Relaxed crystal structures

Mn4FeGe3 (P-31m), relaxed in PBE:
{"group": "P-31m", "cell": {"a": 7.128, "c": 4.919}, "sites": [["Fe", "2c", "1/3", "2/3", 0], ["Mn", "2d", "1/3", "2/3", 0.5], ["Mn", "6k", 0.2419, 0, 0.2539], ["Ge", "6k", 0.6058, 0, 0.2454]]}

Ti3Mn6ZnAl2 (Immm), relaxed in PBE:
{"group": "Immm", "cell": {"a": 4.217, "b": 12.647, "c": 5.965}, "sites": [["Zn", "2a", 0, 0, 0], ["Al", "4g", 0, 0.3333, 0], ["Ti", "2c", 0.5, 0.5, 0], ["Ti", "4h", 0, 0.3327, 0.5], ["Mn", "4j", 0.5, 0, 0.2503], ["Mn", "8l", 0, 0.1667, 0.2501]]}
